Relaxed structures from a DFT study of a stack of SiO2 on relaxed Si0.5Ge0.5(001)

They can include metastable forms and reference structures, such as a clean host or a free molecule. Learned potentials proposed many of the starting structures, and made any amorphous part.

A periodic cell (Ge47H4O72Si89), relaxed in r2SCAN:
212
Lattice="11.1006 0 0 0 11.1006 0 0.0499 0.6202 30.3851" pbc="T T T"
O 10.442 5.542 0.125
O 10.955 0.37 0.325
O 5.371 9.189 0.412
O 3.532 10.966 0.446
Ge 6.642 1.163 0.527
Ge 1.685 7.328 0.486
Si 4.697 4.786 0.704
Si 6.618 6.304 0.738
Si 0.964 1.48 0.799
Si 9.93 10.283 0.811
Si 9.524 4.452 0.905
Si 5.854 8.306 1.711
Si 2.711 0.33 1.824
Ge 5.629 2.935 1.92
Si 2.853 5.744 1.88
Ge 0.107 8.573 1.929
Si 8.234 0.167 2.051
Ge 10.977 3.042 2.108
Si 8.197 5.653 2.322
Ge 4.236 7.186 3.231
Ge 4.127 1.593 3.293
Si 1.458 4.386 3.308
Si 6.981 9.745 3.303
Si 1.535 9.902 3.302
Ge 9.733 7.18 3.351
Ge 9.6 1.576 3.461
Si 6.938 4.171 3.551
Ge 5.534 11.183 4.645
Ge 0.04 0.129 4.698
Si 2.789 2.996 4.71
Ge 0.036 5.721 4.719
Ge 5.512 5.682 4.739
Si 2.86 8.536 4.699
Si 8.373 8.527 4.768
Si 8.328 2.923 4.927
Ge 1.435 1.567 6.096
Si 4.117 4.337 6.144
Ge 1.465 7.13 6.095
Ge 6.995 7.081 6.108
Si 4.164 9.883 6.119
Si 9.731 9.888 6.134
Ge 6.934 1.461 6.156
Si 9.738 4.351 6.158
Ge 0.042 2.973 7.519
Ge 5.549 2.953 7.508
Si 2.768 5.698 7.516
Si 8.348 5.689 7.521
Ge 0.043 8.525 7.514
Ge 5.586 8.524 7.493
Si 2.793 11.243 7.493
Si 8.35 11.21 7.528
Ge 4.137 1.548 8.909
Ge 9.713 1.546 8.893
Si 1.431 4.334 8.913
Si 6.989 4.312 8.894
Ge 4.156 7.107 8.878
Ge 9.704 7.106 8.902
Si 1.449 9.888 8.908
Si 6.987 9.869 8.907
Si 2.796 2.979 10.288
Si 8.362 2.956 10.277
Ge 5.562 5.684 10.267
Ge 11.101 5.669 10.293
Si 2.807 8.51 10.285
Si 8.327 8.514 10.282
Ge 0.034 11.245 10.303
Ge 5.584 11.246 10.293
Si 9.688 9.871 11.645
Ge 1.452 1.588 11.701
Ge 7.009 1.576 11.694
Si 4.153 4.335 11.669
Si 9.698 4.301 11.689
Ge 1.439 7.07 11.666
Ge 6.965 7.101 11.673
Si 4.175 9.873 11.664
Si 8.315 5.665 13.034
Ge 11.074 8.476 12.994
Si 2.848 11.257 13.034
Ge 0.033 2.998 13.119
Ge 5.604 3.043 13.063
Si 2.775 5.64 13.082
Ge 5.543 8.502 13.086
Si 8.371 11.236 13.062
Si 1.393 9.879 14.273
Ge 4.259 1.576 14.429
Ge 9.71 6.998 14.415
Si 7.027 9.84 14.42
Ge 9.706 1.571 14.479
Si 6.94 4.443 14.516
Ge 4.076 7.083 14.469
Si 1.455 4.315 14.571
Si 2.626 8.515 15.729
Si 8.322 3.031 15.809
Si 8.386 8.457 15.774
Ge 0.082 11.21 15.778
Ge 5.713 11.236 15.818
Si 2.826 2.861 15.903
Ge 0.054 5.737 15.97
Ge 5.514 5.834 15.966
Ge 3.748 10.247 16.87
Si 2.008 0.84 16.98
Si 10.19 9.402 16.959
Si 0.836 7.753 17.095
Si 7.133 1.558 17.16
Ge 9.817 4.156 17.334
Si 4.22 4.258 17.253
Si 6.952 7.313 17.272
H 10.809 3.085 17.812
O 8.364 0.916 18.072
O 7.629 6.193 18.233
O 6.376 8.457 18.315
H 3.937 9.864 18.331
Si 5.494 2.63 18.419
O 3.271 5.071 18.371
O 9.793 9.832 18.506
O 1.825 0.734 18.642
O 1.059 7.655 18.745
O 4.324 1.55 18.829
Si 8.798 5.46 19.069
Si 8.907 10.994 19.2
O 0.867 5.189 19.532
Si 2.884 1.545 19.566
O 2.216 2.998 19.626
Si 2.351 4.578 19.616
O 9.829 6.609 19.596
O 6.173 3.104 19.815
Si 0.328 6.689 19.82
Si 6.546 9.089 19.8
O 7.582 10.323 19.855
O 9.841 0.667 20.295
O 5.099 9.613 20.342
O 8.107 4.776 20.375
Si 6.668 4.21 20.867
O 5.543 5.371 20.91
O 7.061 7.962 20.865
O 2.958 4.994 21.046
O 3.15 1.021 21.056
O 3.874 7.412 21.094
O 0.664 7.142 21.329
Si 4.172 5.896 21.571
Si 4.305 8.895 21.569
Si 10.398 11.393 21.778
O 3.008 9.721 22.036
O 9.899 9.876 21.995
O 0.898 11.399 22.043
Si 2.497 11.25 22.238
O 6.819 3.474 22.285
Si 6.826 7.943 22.472
O 5.406 8.694 22.766
O 9.727 1.268 22.866
Si 0.523 6.894 22.915
O 6.832 6.432 23.028
O 4.183 5.787 23.185
O 10.995 5.45 23.27
O 7.991 8.678 23.269
Si 9.526 9.101 23.351
O 1.948 7.057 23.644
O 10.599 7.941 23.566
O 3.039 0.64 23.681
Si 6.496 3.05 23.805
O 5.089 2.278 23.924
Si 9.211 1.967 24.223
O 9.703 3.478 24.181
O 7.6 1.975 24.285
Si 3.192 6.323 24.353
Si 10.07 4.987 24.514
Si 7.135 5.915 24.539
O 9.579 10.033 24.632
Si 3.991 1.417 24.738
O 6.533 4.415 24.696
O 8.737 5.879 24.699
O 2.731 5.059 25.232
O 3.931 7.398 25.298
O 3.065 2.474 25.527
O 9.769 1.277 25.578
O 6.507 6.975 25.598
O 4.676 11.532 25.84
O 10.88 5.077 25.901
Si 10.134 10.834 25.877
O 0.639 10.657 26.017
Si 3.139 3.898 26.266
Si 5.172 7.574 26.323
O 5.242 9.132 26.764
O 4.585 4.171 26.93
Si 4.486 10.53 27.114
O 9.453 10.24 27.223
O 2.894 10.293 27.306
Si 1.423 10.914 27.415
O 2.13 3.875 27.502
Si 10.605 5.036 27.485
O 1.359 1.39 27.704
O 4.947 6.685 27.658
O 9.1 5.55 27.815
O 10.792 3.521 28.072
Si 5.144 5.134 28.098
O 0.565 6.053 28.18
Si 1.168 2.869 28.293
O 6.694 4.703 28.251
O 5.006 11.144 28.54
Si 10.14 9.696 28.583
O 0.604 10.16 28.591
O 10.189 8.099 28.751
Si 7.967 5.391 28.955
Si 0.16 7.047 29.397
O 4.399 4.962 29.527
O 7.439 6.79 29.631
H 7.414 2.298 29.676
O 1.58 2.849 29.847
O 9.315 10.326 29.815
O 8.577 4.437 30.135
Si 5.048 11.265 30.18
H 2.766 8.949 30.353

A periodic cell (Ge47H4O72Si89), relaxed in HSE06:
212
Lattice="11.1006 0 0 0 11.1006 0 0.0499 0.6202 30.3851" pbc="T T T"
O 10.428 5.558 0.15
O 10.948 0.361 0.351
O 5.373 9.184 0.424
Ge 6.646 1.157 0.531
Ge 1.685 7.321 0.503
O 3.542 10.959 0.463
Si 4.701 4.793 0.728
Si 0.961 1.473 0.794
Si 6.619 6.303 0.766
Si 9.93 10.271 0.828
Si 9.521 4.457 0.923
Si 5.853 8.307 1.725
Si 2.71 0.331 1.826
Ge 5.634 2.931 1.925
Si 2.855 5.744 1.899
Ge 0.111 8.567 1.947
Si 8.233 0.161 2.059
Ge 10.984 3.042 2.111
Si 8.197 5.651 2.345
Ge 4.235 7.192 3.241
Ge 4.126 1.597 3.299
Si 1.462 4.384 3.32
Si 6.982 9.742 3.312
Si 1.538 9.907 3.309
Ge 9.733 7.182 3.367
Ge 9.6 1.577 3.462
Si 6.936 4.165 3.561
Ge 5.533 11.183 4.647
Ge 0.04 0.13 4.701
Si 2.79 2.998 4.719
Ge 0.037 5.719 4.727
Ge 5.513 5.682 4.742
Si 2.862 8.543 4.706
Si 8.372 8.53 4.778
Si 8.33 2.922 4.933
Ge 1.435 1.567 6.101
Si 4.116 4.341 6.148
Ge 1.467 7.132 6.099
Ge 6.996 7.079 6.113
Si 4.164 9.887 6.125
Si 9.731 9.892 6.138
Ge 6.934 1.459 6.159
Si 9.737 4.352 6.163
Ge 0.043 2.974 7.521
Ge 5.55 2.956 7.508
Si 2.769 5.7 7.519
Si 8.349 5.689 7.524
Ge 0.043 8.528 7.516
Ge 5.587 8.526 7.494
Si 2.794 11.245 7.497
Si 8.351 11.211 7.531
Ge 9.713 1.549 8.894
Ge 4.138 1.552 8.909
Si 1.433 4.337 8.914
Si 6.991 4.313 8.895
Ge 4.156 7.111 8.879
Ge 9.703 7.109 8.903
Si 1.451 9.89 8.909
Si 6.989 9.87 8.907
Si 2.796 2.983 10.287
Si 8.362 2.961 10.275
Ge 5.564 5.687 10.265
Ge 11.103 5.672 10.291
Si 2.808 8.514 10.284
Si 8.327 8.517 10.281
Ge 0.036 11.248 10.302
Ge 5.586 11.249 10.29
Si 9.688 9.874 11.64
Ge 1.454 1.591 11.701
Ge 7.01 1.578 11.69
Si 4.153 4.339 11.665
Si 9.698 4.306 11.684
Ge 1.441 7.074 11.664
Ge 6.965 7.104 11.673
Si 4.175 9.877 11.66
Si 8.317 5.667 13.029
Ge 11.074 8.48 12.989
Si 2.851 11.259 13.031
Ge 0.032 3.004 13.114
Ge 5.604 3.047 13.055
Si 2.777 5.643 13.078
Ge 5.539 8.506 13.084
Si 8.373 11.238 13.054
Si 1.396 9.881 14.267
Ge 4.261 1.579 14.422
Ge 9.709 7.004 14.409
Si 7.031 9.846 14.411
Ge 9.704 1.574 14.47
Si 6.943 4.444 14.508
Ge 4.072 7.089 14.469
Si 1.456 4.322 14.563
Si 2.618 8.52 15.727
Si 8.323 3.031 15.802
Si 8.386 8.464 15.764
Ge 0.087 11.216 15.761
Ge 5.717 11.243 15.808
Si 2.826 2.866 15.886
Ge 0.052 5.743 15.959
Ge 5.519 5.834 15.955
Si 10.191 9.413 16.945
Ge 3.748 10.257 16.856
Si 2.013 0.85 16.963
Si 0.825 7.758 17.092
Si 7.132 1.566 17.157
Si 4.22 4.256 17.235
Ge 9.827 4.151 17.32
Si 6.959 7.312 17.261
H 10.818 3.078 17.795
O 8.35 0.932 18.086
O 7.655 6.195 18.205
O 6.38 8.446 18.309
H 3.937 9.873 18.318
Si 5.483 2.631 18.403
O 3.276 5.068 18.352
O 9.793 9.857 18.485
O 1.822 0.753 18.622
O 1.036 7.653 18.74
O 4.317 1.547 18.801
Si 8.801 5.447 19.056
Si 8.903 11 19.198
Si 2.885 1.55 19.549
O 0.877 5.187 19.511
O 2.231 3.006 19.619
Si 2.361 4.584 19.599
O 9.828 6.583 19.607
O 6.138 3.11 19.806
Si 0.325 6.676 19.817
Si 6.545 9.084 19.788
O 7.586 10.311 19.842
O 9.832 0.662 20.303
O 8.09 4.755 20.344
O 5.1 9.611 20.321
Si 6.657 4.202 20.855
O 5.544 5.37 20.927
O 7.051 7.964 20.86
O 3.155 1.027 21.036
O 2.964 5.011 21.023
O 3.888 7.421 21.099
O 0.663 7.116 21.328
Si 4.172 5.904 21.57
Si 4.311 8.91 21.558
Si 10.408 11.402 21.781
O 3.017 9.737 22.021
O 9.929 9.884 22.014
O 0.909 11.421 22.029
Si 2.505 11.265 22.224
O 6.824 3.459 22.266
Si 6.822 7.962 22.465
O 5.411 8.727 22.754
O 9.743 1.272 22.875
Si 0.514 6.879 22.915
O 6.819 6.459 23.033
O 4.159 5.791 23.181
O 7.992 8.699 23.244
O 10.987 5.439 23.275
Si 9.528 9.098 23.351
O 10.58 7.921 23.551
O 3.044 0.651 23.668
O 1.929 7.05 23.658
Si 6.502 3.045 23.788
O 5.115 2.244 23.911
Si 9.23 1.962 24.235
O 9.76 3.457 24.23
O 7.622 1.999 24.283
Si 3.181 6.323 24.357
Si 10.071 4.984 24.526
Si 7.119 5.913 24.53
Si 4.004 1.411 24.73
O 6.505 4.416 24.666
O 8.717 5.844 24.684
O 9.573 9.995 24.653
O 2.741 5.061 25.244
O 3.929 7.396 25.296
O 3.101 2.485 25.515
O 9.757 1.244 25.585
O 6.499 6.965 25.599
O 4.668 11.522 25.841
O 10.865 5.127 25.916
Si 10.124 10.807 25.889
O 0.628 10.629 26.024
Si 3.149 3.897 26.272
Si 5.167 7.571 26.321
O 5.235 9.129 26.761
O 4.58 4.175 26.961
Si 4.48 10.524 27.116
O 9.448 10.227 27.24
O 2.889 10.291 27.308
Si 1.417 10.903 27.413
O 2.123 3.857 27.491
Si 10.595 5.04 27.496
O 1.345 1.381 27.68
O 4.947 6.688 27.658
O 9.095 5.548 27.842
O 10.784 3.513 28.044
Si 5.141 5.146 28.119
O 0.561 6.032 28.214
Si 1.154 2.855 28.273
O 6.688 4.71 28.277
O 5 11.129 28.545
Si 10.145 9.689 28.595
O 0.604 10.162 28.598
O 10.204 8.095 28.755
Si 7.963 5.393 28.981
Si 0.157 7.04 29.416
O 4.401 4.992 29.548
H 7.42 2.294 29.68
O 7.435 6.787 29.661
O 1.555 2.827 29.828
O 9.325 10.31 29.831
O 8.575 4.44 30.157
Si 5.049 11.254 30.185
H 2.767 8.936 30.361
